Relaxed structures: P-3m1 SnS2(0001) on C2/c GdNbO4(110)

8 cells of SnS2(0001) on 3 of GdNbO4(110), with [14-50] along [1-1-2]; the film is strained by +4.6% and −4.0% in the plane and +0.0% along its normal. The learned potential PET-MAD placed the film on the substrate, for up to three pairs of terminations. DFT then relaxed up to 6 Å on each side of the interface, with the rest of the substrate held and the rest of the film rigid, and the same atoms of each slab alone.

The interface (24 Gd, 24 Nb, 96 O, 64 S and 32 Sn atoms), relaxed in r2SCAN+rVV10:
240
Lattice="-7.4436 6.1138 0 -7.8414 -6.1138 0 0 0 56" pbc="T T F"
O -11.292 -0.032 7.406
O -6.197 -0.032 7.406
O -1.101 -0.032 7.406
Gd -12.741 -1.77 7.872
Gd -7.646 -1.77 7.872
Gd -2.551 -1.77 7.872
O -6.821 -3.855 7.983
O -9.169 2.259 7.983
O -4.074 2.259 7.983
O -9.285 -3.276 8.316
O -11.634 2.837 8.316
O -6.539 2.837 8.316
Nb -7.978 -5.205 8.653
Nb -10.327 0.909 8.653
Nb -5.232 0.909 8.653
O -14.074 -0.415 8.982
O -8.979 -0.415 8.982
O -3.884 -0.415 8.982
O -11.627 -1.724 9.657
O -6.532 -1.724 9.657
O -8.88 4.39 9.657
Nb -10.422 -3.182 9.828
Nb -5.327 -3.182 9.828
Nb -7.676 2.932 9.828
O -9.086 -5.058 10.242
O -11.434 1.056 10.242
O -6.339 1.056 10.242
O -6.493 -4.421 10.699
O -8.841 1.692 10.699
O -3.746 1.692 10.699
O -9.238 -2.451 11.053
O -4.143 -2.451 11.053
Gd -13.03 -0.452 11.099
Gd -7.935 -0.452 11.099
Gd -2.84 -0.452 11.099
O -6.491 3.663 11.053
Gd -8.106 -4.032 12.301
O -11.898 -2.061 12.336
O -6.803 -2.061 12.336
Gd -10.454 2.081 12.301
Gd -5.359 2.081 12.301
O -9.152 4.053 12.336
O -14.613 -0.102 12.733
O -9.518 -0.102 12.733
O -4.423 -0.102 12.733
O -12.065 0.532 13.04
O -6.97 0.533 13.04
O -1.875 0.532 13.04
Nb -10.668 -1.406 13.547
Nb -5.573 -1.406 13.547
Nb -7.922 4.708 13.547
O -9.475 -2.799 13.809
O -4.38 -2.799 13.809
O -6.728 3.314 13.809
O -6.966 -4.013 14.305
O -9.314 2.101 14.305
O -4.219 2.101 14.305
Nb -13.216 0.708 14.567
Nb -8.121 0.708 14.567
Nb -3.026 0.708 14.567
O -11.819 -1.231 15.074
O -6.724 -1.231 15.074
O -1.629 -1.231 15.074
O -14.366 -0.596 15.38
O -9.271 -0.596 15.38
O -4.176 -0.596 15.38
Gd -8.32 -2.781 15.832
O -12.022 1.371 15.819
O -6.927 1.371 15.819
O -1.832 1.371 15.819
Gd -10.668 3.333 15.832
Gd -5.573 3.333 15.832
O -7.165 -4.375 17.078
Gd -10.867 -0.223 17.065
Gd -5.772 -0.223 17.065
Gd -0.677 -0.223 17.065
O -9.513 1.738 17.078
O -4.418 1.738 17.078
O -9.915 -2.408 17.517
O -4.82 -2.408 17.517
O -7.169 3.706 17.517
O -12.463 -1.773 17.823
O -7.368 -1.773 17.823
O -9.716 4.34 17.823
Nb -5.971 -3.712 18.331
Nb -8.32 2.402 18.331
Nb -3.225 2.402 18.331
O -12.221 1.009 18.592
O -7.126 1.009 18.592
O -2.031 1.009 18.592
O -14.807 -0.205 19.088
O -9.712 -0.205 19.088
O -4.617 -0.205 19.088
Nb -8.519 -1.598 19.35
Nb -3.424 -1.598 19.35
Nb -5.772 4.516 19.35
O -7.122 -3.537 19.858
O -9.47 2.577 19.858
O -4.375 2.577 19.858
O -9.669 -2.902 20.164
O -4.574 -2.902 20.164
O -6.923 3.212 20.164
Gd -8.726 -5.085 20.623
O -12.415 -0.937 20.588
O -7.308 -0.938 20.575
O -2.217 -0.935 20.58
Gd -11.075 1.027 20.622
Gd -5.981 1.029 20.617
Gd -11.258 -2.53 21.846
Gd -6.164 -2.541 21.832
Gd -8.51 3.572 21.832
O -9.94 -0.564 21.881
O -4.842 -0.557 21.884
O -7.188 5.553 21.896
O -7.595 1.409 22.249
O -12.681 1.415 22.273
O -2.491 1.427 22.271
O -7.758 -4.069 22.683
O -10.104 2.047 22.669
O -5.012 2.051 22.673
Nb -13.868 0.187 23.142
Nb -8.774 0.183 23.129
Nb -3.678 0.189 23.127
O -12.68 -1.285 23.328
O -7.615 -1.311 23.278
O -2.501 -1.287 23.286
O -10.234 -2.583 23.992
O -5.118 -2.583 23.953
O -7.462 3.519 23.959
Nb -8.906 -3.933 24.246
Nb -11.244 2.164 24.241
Nb -6.148 2.154 24.243
O -7.597 -5.814 24.626
O -9.976 0.295 24.6
O -4.858 0.297 24.609
O -7.357 0.819 24.887
O -2.24 0.847 24.924
O -12.443 0.859 24.947
Gd -6.466 -1.262 25.115
Gd -8.808 4.858 25.119
Gd -11.58 -1.242 25.181
O -7.952 -3.025 25.534
O -5.202 3.034 25.54
O -10.282 3.071 25.515
S -9.393 -1.206 27.917
S -7.363 1.836 27.917
S -3.526 1.785 27.893
S -7.527 -4.373 27.965
S -13.146 -1.157 27.981
S -5.527 -1.231 27.972
S -1.675 -1.185 28.046
S -11.165 1.793 27.986
Sn -9.427 -3.286 29.329
Sn -5.393 2.84 29.312
Sn -5.605 -3.308 29.416
Sn -7.415 -0.193 29.41
Sn -9.224 2.82 29.405
Sn -11.222 -0.205 29.497
Sn -3.569 -0.161 29.479
Sn -15.018 -0.167 29.563
S -11.287 -2.3 30.847
S -7.49 -2.256 30.826
S -3.656 -2.246 30.857
S -9.253 0.798 30.911
S -5.483 0.822 30.856
S -1.666 0.848 30.929
S -7.245 3.832 30.864
S -13.081 0.826 30.986
S -7.542 -4.32 33.904
S -13.175 -1.264 33.904
S -9.354 -1.264 33.904
S -5.532 -1.263 33.904
S -1.711 -1.263 33.904
S -11.165 1.793 33.904
S -7.344 1.793 33.904
S -3.522 1.793 33.904
Sn -9.413 -3.305 35.367
Sn -5.592 -3.305 35.367
Sn -11.224 -0.248 35.367
Sn -7.403 -0.248 35.367
Sn -3.582 -0.248 35.367
Sn -9.214 2.809 35.367
Sn -5.393 2.809 35.367
Sn -7.204 5.866 35.367
S -11.285 -2.288 36.828
S -7.464 -2.288 36.828
S -3.643 -2.288 36.828
S -13.096 0.769 36.828
S -9.275 0.769 36.828
S -5.454 0.769 36.828
S -1.633 0.769 36.828
S -7.265 3.825 36.828
S -7.542 -4.32 39.831
S -13.175 -1.264 39.831
S -9.354 -1.264 39.831
S -5.532 -1.263 39.831
S -1.711 -1.263 39.831
S -11.165 1.793 39.831
S -7.344 1.793 39.831
S -3.522 1.793 39.831
Sn -9.413 -3.305 41.294
Sn -5.592 -3.305 41.294
Sn -11.224 -0.248 41.294
Sn -7.403 -0.248 41.294
Sn -3.582 -0.248 41.294
Sn -9.214 2.809 41.294
Sn -5.393 2.809 41.294
Sn -7.204 5.866 41.294
S -11.285 -2.288 42.756
S -7.464 -2.288 42.756
S -3.643 -2.288 42.756
S -13.096 0.769 42.756
S -9.275 0.769 42.756
S -5.454 0.769 42.756
S -1.633 0.769 42.756
S -7.265 3.825 42.756
S -7.547 -4.418 45.749
S -13.18 -1.361 45.749
S -9.358 -1.361 45.749
S -5.537 -1.361 45.749
S -11.17 1.696 45.749
S -7.348 1.696 45.749
S -3.527 1.696 45.749
S -9.16 4.753 45.749
Sn -9.42 -3.407 47.21
Sn -5.599 -3.407 47.21
Sn -11.231 -0.35 47.21
Sn -7.41 -0.35 47.21
Sn -3.589 -0.35 47.21
Sn -9.221 2.707 47.21
Sn -5.4 2.707 47.21
Sn -7.211 5.764 47.21
S -11.29 -2.392 48.671
S -7.469 -2.391 48.671
S -3.647 -2.391 48.671
S -13.101 0.665 48.671
S -9.28 0.665 48.671
S -5.458 0.666 48.671
S -1.637 0.665 48.671
S -7.27 3.722 48.671

The strained slab of P-3m1 SnS2(0001) alone (64 S and 32 Sn atoms), relaxed in r2SCAN+rVV10:
96
Lattice="-7.4436 6.1138 0 -7.8414 -6.1138 0 0 0 34.56" pbc="T T F"
S -7.546 -4.253 6.94
S -13.179 -1.198 6.94
S -9.356 -1.197 6.94
S -5.534 -1.196 6.938
S -1.715 -1.195 6.941
S -11.168 1.861 6.941
S -7.347 1.861 6.939
S -3.525 1.861 6.94
Sn -9.416 -3.239 8.401
Sn -5.594 -3.238 8.401
Sn -15.047 -0.182 8.402
Sn -11.227 -0.182 8.401
Sn -7.405 -0.181 8.4
Sn -3.585 -0.181 8.402
Sn -9.216 2.876 8.401
Sn -5.396 2.875 8.401
S -11.289 -2.229 9.862
S -7.47 -2.227 9.862
S -3.646 -2.227 9.864
S -13.099 0.83 9.862
S -9.278 0.829 9.862
S -5.458 0.829 9.863
S -1.636 0.829 9.863
S -7.268 3.887 9.865
S -7.55 -4.361 12.855
S -13.182 -1.304 12.855
S -9.361 -1.304 12.855
S -5.54 -1.304 12.855
S -1.718 -1.304 12.855
S -11.172 1.753 12.855
S -7.351 1.753 12.855
S -3.53 1.753 12.855
Sn -9.42 -3.346 14.318
Sn -5.599 -3.346 14.318
Sn -11.231 -0.289 14.318
Sn -7.41 -0.289 14.318
Sn -3.589 -0.289 14.318
Sn -9.221 2.768 14.318
Sn -5.4 2.768 14.318
Sn -7.211 5.825 14.318
S -11.292 -2.329 15.779
S -7.471 -2.329 15.779
S -3.65 -2.329 15.779
S -13.103 0.728 15.779
S -9.282 0.728 15.779
S -5.461 0.728 15.779
S -1.64 0.728 15.779
S -7.272 3.785 15.779
S -7.55 -4.361 18.782
S -13.182 -1.304 18.782
S -9.361 -1.304 18.782
S -5.54 -1.304 18.782
S -1.718 -1.304 18.782
S -11.172 1.753 18.782
S -7.351 1.753 18.782
S -3.53 1.753 18.782
Sn -9.42 -3.346 20.245
Sn -5.599 -3.346 20.245
Sn -11.231 -0.289 20.245
Sn -7.41 -0.289 20.245
Sn -3.589 -0.289 20.245
Sn -9.221 2.768 20.245
Sn -5.4 2.768 20.245
Sn -7.211 5.825 20.245
S -11.292 -2.329 21.707
S -7.471 -2.329 21.707
S -3.65 -2.329 21.707
S -13.103 0.728 21.707
S -9.282 0.728 21.707
S -5.461 0.728 21.707
S -1.64 0.728 21.707
S -7.272 3.785 21.707
S -7.554 -4.458 24.7
S -13.187 -1.402 24.7
S -9.366 -1.401 24.7
S -5.544 -1.401 24.7
S -11.177 1.655 24.7
S -7.356 1.655 24.7
S -3.534 1.655 24.7
S -9.167 4.712 24.7
Sn -9.427 -3.447 26.161
Sn -5.606 -3.447 26.161
Sn -11.238 -0.39 26.161
Sn -7.417 -0.39 26.161
Sn -3.596 -0.39 26.161
Sn -9.228 2.667 26.161
Sn -5.407 2.667 26.161
Sn -7.218 5.724 26.161
S -11.297 -2.432 27.622
S -7.476 -2.432 27.622
S -3.654 -2.432 27.622
S -13.108 0.625 27.622
S -9.287 0.625 27.622
S -5.466 0.625 27.622
S -1.644 0.625 27.622
S -7.277 3.682 27.622
